Relaxed crystal structures

PdSb2 (Pnnm), relaxed in r2SCAN:
{"group": "Pnnm", "cell": {"a": 5.338, "b": 6.582, "c": 4.085}, "sites": [["Pd", "2a", 0, 0, 0], ["Sb", "4g", 0.2123, 0.3661, 0]]}

PdSb2 (I4/mmm), relaxed in r2SCAN:
{"group": "I4/mmm", "cell": {"a": 3.128, "c": 14.997}, "sites": [["Pd", "2a", 0, 0, 0], ["Sb", "4e", 0, 0, 0.376]]}
